Relaxed structures from a DFT study of these cases:
- a single Ru adatom on θ-TaN(0001), with a full layer of NH in the places of the next N
- a 2-atom Ru cluster on θ-TaN(0001), with a full layer of NH in the places of the next N
- a 3-atom Ru cluster on θ-TaN(0001), with a full layer of NH in the places of the next N
- a 4-atom Ru cluster on θ-TaN(0001), with a full layer of NH in the places of the next N
- a 5-atom Ru cluster on θ-TaN(0001), with a full layer of NH in the places of the next N
- a 6-atom Ru cluster on θ-TaN(0001), with a full layer of NH in the places of the next N

They can include metastable forms and reference structures, such as a clean host or a free molecule. Learned potentials proposed many of the starting structures, and made any amorphous part.

A slab (H12N48RuTa48), relaxed in PBEsol with the first 36 atoms held:
109
Lattice="10.1499 0 0 -5.0749 8.79 0 0 0 29.4" pbc="T T F"
Ta 0 0 2
Ta 5.075 0 2
Ta 2.537 1.465 2
Ta 7.612 1.465 2
Ta 0 2.93 2
Ta 5.075 2.93 2
Ta -2.538 4.395 2
Ta 2.537 4.395 2
Ta 0 5.86 2
Ta 5.075 5.86 2
Ta -2.538 7.325 2
Ta 2.537 7.325 2
N 3.383 0 3.44
N 8.458 0 3.44
N 0.846 1.465 3.44
N 5.921 1.465 3.44
N -1.692 2.93 3.44
N 3.383 2.93 3.44
N 0.846 4.395 3.44
N 5.921 4.395 3.44
N -1.692 5.86 3.44
N 3.383 5.86 3.44
N -4.229 7.325 3.44
N 0.846 7.325 3.44
Ta 0 0 4.88
Ta 5.075 0 4.88
Ta 2.537 1.465 4.88
Ta 7.612 1.465 4.88
Ta 0 2.93 4.88
Ta 5.075 2.93 4.88
Ta -2.538 4.395 4.88
Ta 2.537 4.395 4.88
Ta 0 5.86 4.88
Ta 5.075 5.86 4.88
Ta -2.538 7.325 4.88
Ta 2.537 7.325 4.88
N 3.385 0.003 6.317
N 8.457 0.002 6.306
N 0.851 1.465 6.314
N 5.917 1.465 6.317
N 3.385 2.927 6.317
N 8.457 2.928 6.306
N 0.848 4.395 6.306
N 5.918 4.39 6.314
N -1.693 5.862 6.306
N 3.382 5.858 6.306
N -4.227 7.325 6.306
N 0.843 7.33 6.313
Ta 0.002 2.931 7.75
Ta 7.613 4.393 7.75
Ta -0.002 5.861 7.75
Ta 5.072 5.859 7.75
Ta 2.537 7.328 7.75
Ta -5.073 8.789 7.75
Ta 5.072 0.004 7.774
Ta 2.542 1.465 7.774
Ta 7.609 1.465 7.756
Ta 5.072 2.926 7.775
Ta 2.539 4.392 7.756
Ta -2.536 7.328 7.756
N 8.467 0.006 9.148
N -1.683 2.924 9.148
N 0.847 4.406 9.148
N -1.701 5.855 9.148
N 3.374 5.865 9.148
N 5.921 7.315 9.148
N 3.386 0.005 9.198
N 0.849 1.465 9.16
N 5.915 1.465 9.198
N 3.386 2.925 9.198
N 5.919 4.391 9.161
N 0.844 7.328 9.16
Ta 7.635 1.465 10.589
Ta 0.005 2.934 10.604
Ta 2.526 4.415 10.589
Ta 7.614 4.389 10.605
Ta -0.006 5.862 10.605
Ta 5.069 5.858 10.604
Ta -2.549 7.306 10.589
Ta 2.539 7.331 10.604
Ta -5.07 8.786 10.605
Ta 2.463 1.465 10.669
Ta 5.112 2.994 10.67
Ta 0.037 8.726 10.668
N 8.476 0.003 11.834
N -1.673 2.927 11.833
N 0.839 4.411 11.834
N -1.703 5.846 11.833
N 3.372 5.874 11.833
N 5.913 7.308 11.833
N 0.786 1.465 11.864
N 5.95 4.447 11.864
N 0.875 7.274 11.864
N 6.094 1.471 12.083
N 3.302 3.081 12.082
N -1.782 8.634 12.088
Ru 4.227 1.46 12.524
H 0.791 1.467 12.883
H 6.718 1.479 12.903
H -1.653 2.945 12.854
H 2.995 3.626 12.902
H 0.817 4.421 12.855
H 5.949 4.444 12.883
H -1.697 5.822 12.855
H 3.377 5.901 12.854
H 0.875 7.279 12.883
H 5.89 7.301 12.854
H -2.095 8.095 12.91
H 3.419 8.778 12.855

A slab (H12N48RuTa48, net moment 3.9 μB), relaxed in r2SCAN+rVV10 with the first 36 atoms held:
109
Lattice="10.1499 0 0 -5.0749 8.79 0 0 0 29.4" pbc="T T F"
Ta 0 0 2
Ta 5.075 0 2
Ta 2.537 1.465 2
Ta 7.612 1.465 2
Ta 0 2.93 2
Ta 5.075 2.93 2
Ta -2.538 4.395 2
Ta 2.537 4.395 2
Ta 0 5.86 2
Ta 5.075 5.86 2
Ta -2.538 7.325 2
Ta 2.537 7.325 2
N 3.383 0 3.44
N 8.458 0 3.44
N 0.846 1.465 3.44
N 5.921 1.465 3.44
N -1.692 2.93 3.44
N 3.383 2.93 3.44
N 0.846 4.395 3.44
N 5.921 4.395 3.44
N -1.692 5.86 3.44
N 3.383 5.86 3.44
N -4.229 7.325 3.44
N 0.846 7.325 3.44
Ta 0 0 4.88
Ta 5.075 0 4.88
Ta 2.537 1.465 4.88
Ta 7.612 1.465 4.88
Ta 0 2.93 4.88
Ta 5.075 2.93 4.88
Ta -2.538 4.395 4.88
Ta 2.537 4.395 4.88
Ta 0 5.86 4.88
Ta 5.075 5.86 4.88
Ta -2.538 7.325 4.88
Ta 2.537 7.325 4.88
N 3.385 0.003 6.322
N 8.457 0.002 6.311
N 0.85 1.465 6.319
N 5.917 1.465 6.322
N 3.385 2.927 6.322
N 8.457 2.928 6.311
N 0.848 4.395 6.311
N 5.918 4.391 6.319
N -1.693 5.862 6.311
N 3.382 5.858 6.311
N -4.227 7.325 6.311
N 0.843 7.329 6.319
Ta 5.072 0.004 7.784
Ta 2.542 1.465 7.785
Ta 7.609 1.465 7.767
Ta 0.001 2.932 7.762
Ta 5.073 2.926 7.785
Ta 2.539 4.393 7.767
Ta 7.612 4.393 7.762
Ta -0.002 5.861 7.761
Ta 5.072 5.859 7.762
Ta -2.537 7.328 7.768
Ta 2.538 7.327 7.761
Ta -5.073 8.788 7.762
N 3.387 0.006 9.218
N 8.465 0.005 9.166
N 0.85 1.465 9.178
N 5.913 1.465 9.218
N -1.686 2.925 9.165
N 3.387 2.924 9.219
N 0.847 4.405 9.165
N 5.919 4.391 9.178
N -1.7 5.856 9.166
N 3.374 5.864 9.165
N 0.844 7.328 9.177
N 5.922 7.317 9.165
Ta 7.635 1.465 10.615
Ta 0.001 2.934 10.63
Ta -2.536 4.392 10.63
Ta 2.525 4.417 10.614
Ta -0.004 5.86 10.629
Ta 5.071 5.861 10.63
Ta -2.549 7.306 10.615
Ta 2.54 7.328 10.629
Ta -5.073 8.787 10.63
Ta 2.451 1.465 10.69
Ta 5.118 3.005 10.691
Ta 0.044 8.714 10.686
N 8.472 0.002 11.862
N 0.785 1.467 11.894
N -1.676 2.929 11.861
N 0.839 4.408 11.861
N 5.949 4.449 11.894
N -1.7 5.848 11.862
N 3.376 5.873 11.861
N 0.875 7.274 11.893
N 5.913 7.311 11.861
N 6.098 1.474 12.13
N 3.302 3.076 12.121
N -1.788 8.634 12.134
Ru 4.231 1.456 12.544
H 0.78 1.47 12.905
H -1.652 2.946 12.873
H 3.001 3.604 12.94
H 0.814 4.416 12.874
H 5.949 4.455 12.905
H -1.695 5.823 12.874
H 3.381 5.899 12.874
H 0.876 7.272 12.904
H 5.888 7.299 12.873
H 3.416 8.775 12.874
H 6.701 1.484 12.952
H -2.094 8.117 12.958

A slab (H12N48RuTa48), relaxed in RPBE with the first 36 atoms held:
109
Lattice="10.1499 0 0 -5.0749 8.79 0 0 0 29.4" pbc="T T F"
Ta 0 0 2
Ta 5.075 0 2
Ta 2.537 1.465 2
Ta 7.612 1.465 2
Ta 0 2.93 2
Ta 5.075 2.93 2
Ta -2.538 4.395 2
Ta 2.537 4.395 2
Ta 0 5.86 2
Ta 5.075 5.86 2
Ta -2.538 7.325 2
Ta 2.537 7.325 2
N 3.383 0 3.44
N 8.458 0 3.44
N 0.846 1.465 3.44
N 5.921 1.465 3.44
N -1.692 2.93 3.44
N 3.383 2.93 3.44
N 0.846 4.395 3.44
N 5.921 4.395 3.44
N -1.692 5.86 3.44
N 3.383 5.86 3.44
N -4.229 7.325 3.44
N 0.846 7.325 3.44
Ta 0 0 4.88
Ta 5.075 0 4.88
Ta 2.537 1.465 4.88
Ta 7.612 1.465 4.88
Ta 0 2.93 4.88
Ta 5.075 2.93 4.88
Ta -2.538 4.395 4.88
Ta 2.537 4.395 4.88
Ta 0 5.86 4.88
Ta 5.075 5.86 4.88
Ta -2.538 7.325 4.88
Ta 2.537 7.325 4.88
N 3.385 0.003 6.342
N 8.457 0.002 6.333
N 0.85 1.465 6.341
N 5.917 1.465 6.343
N 3.385 2.927 6.343
N 8.457 2.928 6.333
N 0.847 4.395 6.333
N 5.918 4.391 6.341
N -1.693 5.862 6.333
N 3.382 5.858 6.333
N -4.227 7.325 6.333
N 0.844 7.329 6.341
Ta 5.072 0.004 7.829
Ta 2.542 1.465 7.829
Ta 7.609 1.465 7.812
Ta 0.001 2.931 7.806
Ta 5.072 2.926 7.829
Ta -2.538 4.394 7.806
Ta 2.539 4.392 7.812
Ta -0.002 5.861 7.806
Ta 5.073 5.859 7.806
Ta -2.536 7.328 7.813
Ta 2.538 7.326 7.806
Ta -5.074 8.789 7.806
N 8.463 0.006 9.232
N 0.851 1.465 9.244
N -1.687 2.924 9.232
N 0.849 4.402 9.232
N 5.918 4.39 9.244
N -1.7 5.859 9.232
N 3.375 5.861 9.232
N 0.843 7.329 9.243
N 5.923 7.318 9.232
N 3.389 0.01 9.278
N 5.91 1.465 9.278
N 3.388 2.921 9.278
Ta 7.622 1.465 10.707
Ta 0.002 2.932 10.715
Ta -2.537 4.393 10.715
Ta 2.532 4.404 10.707
Ta -0.003 5.861 10.715
Ta 5.072 5.86 10.715
Ta -2.542 7.317 10.708
Ta 2.538 7.328 10.715
Ta -5.073 8.788 10.715
Ta 2.465 1.465 10.781
Ta 5.111 2.993 10.783
Ta 0.036 8.728 10.781
N 8.473 0 11.968
N 0.788 1.466 12.001
N -1.676 2.93 11.968
N 0.838 4.408 11.968
N 5.949 4.446 12.001
N -1.7 5.846 11.968
N 3.376 5.874 11.968
N 0.875 7.275 12.001
N 5.912 7.311 11.968
N 6.106 1.468 12.294
N 3.294 3.091 12.293
N -1.788 8.624 12.3
Ru 4.227 1.46 12.702
H 0.774 1.465 13.017
H -1.661 2.95 12.986
H 0.814 4.412 12.986
H 5.957 4.458 13.017
H -1.69 5.824 12.986
H 3.384 5.897 12.986
H 0.881 7.264 13.017
H 5.888 7.309 12.986
H 3.413 8.771 12.986
H 6.705 1.472 13.128
H 2.996 3.612 13.127
H -2.087 8.107 13.137

A slab (H12N48Ru2Ta48), relaxed in PBEsol with the first 36 atoms held:
110
Lattice="10.1499 0 0 -5.0749 8.79 0 0 0 29.4" pbc="T T F"
Ta 0 0 2
Ta 5.075 0 2
Ta 2.537 1.465 2
Ta 7.612 1.465 2
Ta 0 2.93 2
Ta 5.075 2.93 2
Ta -2.538 4.395 2
Ta 2.537 4.395 2
Ta 0 5.86 2
Ta 5.075 5.86 2
Ta -2.538 7.325 2
Ta 2.537 7.325 2
N 3.383 0 3.44
N 8.458 0 3.44
N 0.846 1.465 3.44
N 5.921 1.465 3.44
N -1.692 2.93 3.44
N 3.383 2.93 3.44
N 0.846 4.395 3.44
N 5.921 4.395 3.44
N -1.692 5.86 3.44
N 3.383 5.86 3.44
N -4.229 7.325 3.44
N 0.846 7.325 3.44
Ta 0 0 4.88
Ta 5.075 0 4.88
Ta 2.537 1.465 4.88
Ta 7.612 1.465 4.88
Ta 0 2.93 4.88
Ta 5.075 2.93 4.88
Ta -2.538 4.395 4.88
Ta 2.537 4.395 4.88
Ta 0 5.86 4.88
Ta 5.075 5.86 4.88
Ta -2.538 7.325 4.88
Ta 2.537 7.325 4.88
N 3.38 0.003 6.311
N 8.46 0 6.307
N 0.847 1.465 6.315
N 5.92 1.467 6.308
N -1.689 2.93 6.311
N 3.381 2.929 6.311
N 0.846 4.392 6.31
N 5.921 4.393 6.311
N -1.693 5.859 6.306
N 3.384 5.859 6.309
N 0.845 7.326 6.307
N 5.919 7.325 6.309
Ta 0 5.859 7.748
Ta 2.539 7.327 7.748
Ta 5.073 0.006 7.753
Ta 2.535 1.47 7.769
Ta 7.614 1.466 7.755
Ta 0.003 2.927 7.765
Ta 5.072 2.931 7.761
Ta -2.535 4.394 7.758
Ta 2.539 4.394 7.757
Ta 5.078 5.858 7.761
Ta -2.54 7.326 7.755
Ta -5.074 8.789 7.761
N -1.69 5.863 9.15
N 0.845 7.337 9.148
N 3.377 0.003 9.162
N 0.842 1.456 9.167
N 5.924 1.467 9.155
N -1.679 2.928 9.166
N 3.371 2.94 9.186
N 0.851 4.395 9.17
N 5.922 4.396 9.164
N 3.386 5.859 9.152
N 5.908 7.316 9.164
N 3.385 8.78 9.155
Ta 7.625 1.456 10.605
Ta 5.089 2.937 10.619
Ta -2.531 4.388 10.621
Ta 2.513 4.477 10.594
Ta 5.07 5.842 10.645
Ta -0.003 5.892 10.583
Ta -2.547 7.315 10.606
Ta 2.516 7.329 10.601
Ta -0.001 8.786 10.611
Ta 5.07 8.765 10.628
Ta 2.53 1.43 10.652
Ta -0.002 2.905 10.65
N 5.961 1.44 11.831
N -1.69 5.859 11.836
N 0.832 7.332 11.838
N -1.694 8.733 11.846
N 8.448 2.916 11.855
N 0.696 4.426 11.921
N 5.952 4.367 11.851
N -4.221 7.317 11.859
N 3.382 8.783 11.862
N 0.859 1.463 11.956
N 3.41 5.834 12.03
N 3.648 2.577 12.056
H 3.158 6.761 12.499
H 0.311 4.831 12.795
H 8.41 0.08 12.88
H 0.667 1.159 12.918
H 6.005 1.457 12.852
H 4.044 2.066 12.869
H 8.436 2.93 12.875
Ru 2.06 3.311 12.864
H 5.843 4.346 12.871
H -1.716 5.89 12.857
H -4.203 7.292 12.88
H 0.848 7.296 12.861
H -1.702 8.713 12.867
Ru 3.168 4.921 13.816

A slab (H12N48Ru2Ta48), relaxed in PBEsol with the first 36 atoms held:
110
Lattice="10.1499 0 0 -5.0749 8.79 0 0 0 29.4" pbc="T T F"
Ta 0 0 2
Ta 5.075 0 2
Ta 2.537 1.465 2
Ta 7.612 1.465 2
Ta 0 2.93 2
Ta 5.075 2.93 2
Ta -2.538 4.395 2
Ta 2.537 4.395 2
Ta 0 5.86 2
Ta 5.075 5.86 2
Ta -2.538 7.325 2
Ta 2.537 7.325 2
N 3.383 0 3.44
N 8.458 0 3.44
N 0.846 1.465 3.44
N 5.921 1.465 3.44
N -1.692 2.93 3.44
N 3.383 2.93 3.44
N 0.846 4.395 3.44
N 5.921 4.395 3.44
N -1.692 5.86 3.44
N 3.383 5.86 3.44
N -4.229 7.325 3.44
N 0.846 7.325 3.44
Ta 0 0 4.88
Ta 5.075 0 4.88
Ta 2.537 1.465 4.88
Ta 7.612 1.465 4.88
Ta 0 2.93 4.88
Ta 5.075 2.93 4.88
Ta -2.538 4.395 4.88
Ta 2.537 4.395 4.88
Ta 0 5.86 4.88
Ta 5.075 5.86 4.88
Ta -2.538 7.325 4.88
Ta 2.537 7.325 4.88
N 3.383 0.001 6.306
N 8.457 0 6.316
N 0.844 1.462 6.311
N 5.921 1.466 6.309
N 3.381 2.931 6.311
N 8.457 2.928 6.307
N 0.848 4.394 6.308
N 5.919 4.395 6.31
N -1.691 5.86 6.308
N 3.383 5.862 6.312
N 0.85 7.326 6.311
N 5.918 7.327 6.31
Ta 7.613 4.393 7.748
Ta -2.538 7.326 7.749
Ta 5.076 0.002 7.756
Ta 10.145 -0.001 7.765
Ta 2.535 1.463 7.758
Ta 7.609 1.466 7.76
Ta -0.001 2.929 7.755
Ta 5.072 2.928 7.76
Ta 2.539 4.397 7.761
Ta 0.005 5.859 7.753
Ta 5.073 5.86 7.757
Ta 2.542 7.325 7.769
N -1.679 5.855 9.15
N 8.451 0.009 9.165
N 0.837 1.454 9.167
N 5.918 1.481 9.164
N 3.383 2.926 9.165
N 8.447 2.934 9.155
N 0.846 4.39 9.154
N 5.918 4.393 9.151
N 3.399 5.865 9.186
N 0.853 7.328 9.163
N 5.918 7.32 9.172
N -1.689 8.786 9.151
Ta 5.071 0.013 10.606
Ta 2.529 1.463 10.622
Ta 7.59 1.485 10.629
Ta -0.014 2.922 10.605
Ta 5.061 2.944 10.646
Ta -2.523 4.412 10.602
Ta 2.537 4.375 10.614
Ta 5.159 5.838 10.59
Ta -0.003 5.863 10.613
Ta -2.505 7.307 10.583
Ta 10.125 0.016 10.651
Ta 2.511 7.355 10.651
N 0.808 4.371 11.831
N -1.676 5.866 11.84
N 0.801 7.352 11.847
N -1.693 8.787 11.838
N 0.84 1.48 11.855
N 5.909 1.462 11.86
N 3.343 2.912 11.85
N 8.453 2.936 11.863
N -4.122 7.446 11.921
N 5.875 4.389 12.036
N 2.958 5.806 12.04
N 3.375 8.781 11.959
H 6.807 4.152 12.502
Ru 4.377 6.832 12.849
H -3.565 7.601 12.783
H 3.425 0.005 12.859
H 8.275 0.326 12.914
H 0.855 1.485 12.876
H 5.877 1.464 12.88
H -1.599 2.936 12.881
H 3.381 3.024 12.869
H 0.802 4.323 12.852
H 2.328 5.704 12.859
H -1.717 5.874 12.862
H 0.789 7.371 12.867
Ru 5.214 5.078 13.82

A slab (H12N48Ru2Ta48), relaxed in PBEsol with the first 36 atoms held:
110
Lattice="10.1499 0 0 -5.0749 8.79 0 0 0 29.4" pbc="T T F"
Ta 0 0 2
Ta 5.075 0 2
Ta 2.537 1.465 2
Ta 7.612 1.465 2
Ta 0 2.93 2
Ta 5.075 2.93 2
Ta -2.538 4.395 2
Ta 2.537 4.395 2
Ta 0 5.86 2
Ta 5.075 5.86 2
Ta -2.538 7.325 2
Ta 2.537 7.325 2
N 3.383 0 3.44
N 8.458 0 3.44
N 0.846 1.465 3.44
N 5.921 1.465 3.44
N -1.692 2.93 3.44
N 3.383 2.93 3.44
N 0.846 4.395 3.44
N 5.921 4.395 3.44
N -1.692 5.86 3.44
N 3.383 5.86 3.44
N -4.229 7.325 3.44
N 0.846 7.325 3.44
Ta 0 0 4.88
Ta 5.075 0 4.88
Ta 2.537 1.465 4.88
Ta 7.612 1.465 4.88
Ta 0 2.93 4.88
Ta 5.075 2.93 4.88
Ta -2.538 4.395 4.88
Ta 2.537 4.395 4.88
Ta 0 5.86 4.88
Ta 5.075 5.86 4.88
Ta -2.538 7.325 4.88
Ta 2.537 7.325 4.88
N 3.385 0 6.308
N 8.458 -0.001 6.313
N 0.844 1.463 6.312
N 5.92 1.466 6.308
N -1.693 2.931 6.308
N 3.382 2.929 6.308
N 0.845 4.394 6.308
N 5.919 4.397 6.312
N -1.69 5.86 6.308
N 3.383 5.861 6.313
N -4.23 7.325 6.313
N 0.848 7.325 6.312
Ta 5.079 0.001 7.756
Ta 2.537 1.461 7.756
Ta 7.613 1.464 7.755
Ta -0.003 2.927 7.756
Ta 5.072 2.933 7.756
Ta -2.538 4.399 7.756
Ta 2.538 4.396 7.756
Ta 0.004 5.859 7.756
Ta 5.073 5.864 7.762
Ta -2.539 7.325 7.756
Ta 2.541 7.325 7.762
Ta 5.073 8.786 7.762
N 8.458 0 9.161
N 0.836 1.448 9.167
N 5.919 1.477 9.157
N 3.374 2.923 9.157
N 8.449 2.937 9.157
N 0.844 4.383 9.157
N 5.911 4.412 9.167
N -1.681 5.865 9.157
N 3.383 5.86 9.161
N -4.229 7.325 9.161
N 0.865 7.325 9.167
N -1.681 8.785 9.157
Ta 0.008 0.015 10.638
Ta 5.086 0.002 10.614
Ta 2.533 1.455 10.614
Ta 7.594 1.497 10.598
Ta -0.007 2.922 10.614
Ta 5.068 2.939 10.614
Ta -2.542 4.405 10.614
Ta 2.519 4.363 10.599
Ta 5.083 5.845 10.638
Ta 0.011 5.858 10.614
Ta -2.501 7.325 10.599
Ta 2.52 7.325 10.638
N 3.395 0 11.844
N 5.915 1.475 11.844
N -1.698 2.94 11.844
N 3.377 2.92 11.844
N 0.84 4.385 11.844
N -1.68 5.86 11.844
N 8.436 0.039 11.912
N 0.851 1.475 11.858
N 5.926 4.385 11.858
N 3.361 5.822 11.912
N -4.185 7.325 11.913
N 0.835 7.325 11.858
H 8.113 0.6 12.724
H 3.038 5.262 12.725
H -3.538 7.326 12.725
H 3.436 0.005 12.864
H 0.83 1.438 12.88
H 5.89 1.508 12.864
H 3.361 2.881 12.864
H -1.714 2.978 12.864
H 0.814 4.352 12.864
H 5.905 4.421 12.88
H -1.639 5.854 12.864
H 0.879 7.325 12.88
Ru 4.228 7.326 12.992
Ru 4.225 7.329 15.022

A slab (H12N48Ru2Ta48), relaxed in PBEsol with the first 36 atoms held:
110
Lattice="10.1499 0 0 -5.0749 8.79 0 0 0 29.4" pbc="T T F"
Ta 0 0 2
Ta 5.075 0 2
Ta 2.537 1.465 2
Ta 7.612 1.465 2
Ta 0 2.93 2
Ta 5.075 2.93 2
Ta -2.538 4.395 2
Ta 2.537 4.395 2
Ta 0 5.86 2
Ta 5.075 5.86 2
Ta -2.538 7.325 2
Ta 2.537 7.325 2
N 3.383 0 3.44
N 8.458 0 3.44
N 0.846 1.465 3.44
N 5.921 1.465 3.44
N -1.692 2.93 3.44
N 3.383 2.93 3.44
N 0.846 4.395 3.44
N 5.921 4.395 3.44
N -1.692 5.86 3.44
N 3.383 5.86 3.44
N -4.229 7.325 3.44
N 0.846 7.325 3.44
Ta 0 0 4.88
Ta 5.075 0 4.88
Ta 2.537 1.465 4.88
Ta 7.612 1.465 4.88
Ta 0 2.93 4.88
Ta 5.075 2.93 4.88
Ta -2.538 4.395 4.88
Ta 2.537 4.395 4.88
Ta 0 5.86 4.88
Ta 5.075 5.86 4.88
Ta -2.538 7.325 4.88
Ta 2.537 7.325 4.88
N 3.382 0 6.326
N 8.458 0 6.301
N 0.854 1.466 6.312
N 5.915 1.464 6.316
N -1.693 2.935 6.302
N 3.382 2.922 6.32
N 0.845 4.399 6.31
N 5.92 4.391 6.31
N -1.693 5.868 6.32
N 3.382 5.855 6.302
N -4.221 7.324 6.312
N 0.84 7.326 6.316
Ta 0.005 0 7.74
Ta 7.611 1.469 7.736
Ta -0.001 2.932 7.742
Ta 5.074 5.858 7.742
Ta 2.537 7.321 7.736
Ta 5.07 0 7.774
Ta 2.54 1.46 7.79
Ta 5.069 2.925 7.767
Ta -2.538 4.405 7.753
Ta 2.537 4.385 7.753
Ta -0.006 5.864 7.767
Ta -2.535 7.33 7.79
N 8.47 0 9.124
N 0.833 1.471 9.148
N -1.697 2.941 9.131
N 3.378 5.849 9.131
N 5.908 7.319 9.148
N 3.379 0 9.247
N 5.93 1.478 9.156
N 3.377 2.913 9.186
N 0.844 4.407 9.156
N 5.919 4.383 9.156
N -1.698 5.877 9.187
N 0.855 7.312 9.156
Ta 5.265 0 10.636
Ta 10.125 0 10.575
Ta 7.658 1.465 10.564
Ta -0.021 2.951 10.58
Ta 2.522 4.384 10.593
Ta 7.597 4.406 10.593
Ta 5.053 5.839 10.58
Ta 2.583 7.325 10.564
Ta 2.438 1.427 10.741
Ta 5.092 2.948 10.667
Ta 0.017 5.842 10.667
Ta -2.637 7.363 10.742
N 8.473 0 11.814
N 0.71 1.515 11.834
N -1.696 2.938 11.819
N 0.845 4.382 11.846
N 5.92 4.408 11.846
N 3.379 5.852 11.819
N 5.785 7.275 11.834
N 6.08 1.553 11.97
N 3.368 3.062 11.975
N -1.707 5.728 11.976
N 1.006 7.238 11.969
Ru 4.188 1.244 12.526
Ru -0.887 7.546 12.526
N 2.623 -0.001 12.556
H 8.499 0 12.835
H 6.707 1.63 12.778
H -1.648 2.924 12.84
H 3.427 5.866 12.84
H 1.632 7.16 12.778
H 0.676 1.538 12.853
H 3.232 3.547 12.87
H 0.841 4.389 12.866
H 5.916 4.401 12.866
H -1.843 5.243 12.87
H 5.751 7.252 12.853
H -3.231 8.789 13.225

A slab (H12N48Ru2Ta48, net moment 4.6 μB), relaxed in r2SCAN+rVV10 with the first 36 atoms held:
110
Lattice="10.1499 0 0 -5.0749 8.79 0 0 0 29.4" pbc="T T F"
Ta 0 0 2
Ta 5.075 0 2
Ta 2.537 1.465 2
Ta 7.612 1.465 2
Ta 0 2.93 2
Ta 5.075 2.93 2
Ta -2.538 4.395 2
Ta 2.537 4.395 2
Ta 0 5.86 2
Ta 5.075 5.86 2
Ta -2.538 7.325 2
Ta 2.537 7.325 2
N 3.383 0 3.44
N 8.458 0 3.44
N 0.846 1.465 3.44
N 5.921 1.465 3.44
N -1.692 2.93 3.44
N 3.383 2.93 3.44
N 0.846 4.395 3.44
N 5.921 4.395 3.44
N -1.692 5.86 3.44
N 3.383 5.86 3.44
N -4.229 7.325 3.44
N 0.846 7.325 3.44
Ta 0 0 4.88
Ta 5.075 0 4.88
Ta 2.537 1.465 4.88
Ta 7.612 1.465 4.88
Ta 0 2.93 4.88
Ta 5.075 2.93 4.88
Ta -2.538 4.395 4.88
Ta 2.537 4.395 4.88
Ta 0 5.86 4.88
Ta 5.075 5.86 4.88
Ta -2.538 7.325 4.88
Ta 2.537 7.325 4.88
N 3.383 0 6.313
N 8.457 0 6.319
N 0.845 1.462 6.316
N 5.92 1.466 6.315
N -1.692 2.929 6.313
N 3.383 2.93 6.316
N 0.847 4.395 6.314
N 5.919 4.396 6.317
N -1.691 5.86 6.314
N 3.384 5.861 6.318
N 0.849 7.325 6.316
N 5.918 7.325 6.317
Ta 5.077 0 7.767
Ta 2.536 1.461 7.768
Ta 7.61 1.467 7.769
Ta 0 2.929 7.765
Ta 5.072 2.93 7.772
Ta 2.541 4.395 7.771
Ta 7.611 4.395 7.761
Ta 0.006 5.859 7.765
Ta 5.074 5.86 7.776
Ta -2.538 7.324 7.763
Ta 2.543 7.325 7.778
Ta 5.072 8.789 7.774
N 8.455 0.009 9.179
N 0.841 1.454 9.178
N 5.917 1.477 9.176
N 3.383 2.924 9.179
N 8.451 2.938 9.167
N 0.851 4.39 9.17
N 5.913 4.4 9.177
N -1.683 5.858 9.17
N 3.398 5.862 9.204
N 0.855 7.325 9.178
N 5.917 7.317 9.195
N -1.691 8.78 9.169
Ta 5.076 0.005 10.63
Ta 2.531 1.454 10.643
Ta 7.598 1.486 10.643
Ta -0.008 2.925 10.625
Ta -2.525 4.407 10.625
Ta 2.549 4.365 10.63
Ta 5.135 5.848 10.65
Ta -0.001 5.86 10.638
Ta -2.513 7.305 10.616
Ta 10.13 0.017 10.661
Ta 5.068 2.931 10.666
Ta 2.53 7.359 10.664
N 0.844 1.485 11.876
N 5.918 1.454 11.883
N -1.688 2.934 11.882
N 3.355 2.912 11.874
N 0.826 4.379 11.857
N -1.678 5.863 11.867
N 0.813 7.34 11.871
N -1.688 8.785 11.868
N 8.445 0.007 11.952
N 3.054 5.835 12.037
N -4.169 7.45 11.99
N 5.885 4.356 12.07
H 6.805 4.122 12.521
H -3.522 7.7 12.745
H 2.417 5.64 12.82
H 3.46 0.007 12.878
H 8.3 0.26 12.926
H 5.897 1.444 12.895
H 0.854 1.493 12.888
H -1.594 2.923 12.892
H 3.361 2.991 12.885
H 0.806 4.323 12.869
H -1.704 5.871 12.881
H 0.802 7.354 12.883
Ru 4.432 6.777 13.056
Ru 5.265 4.979 13.902
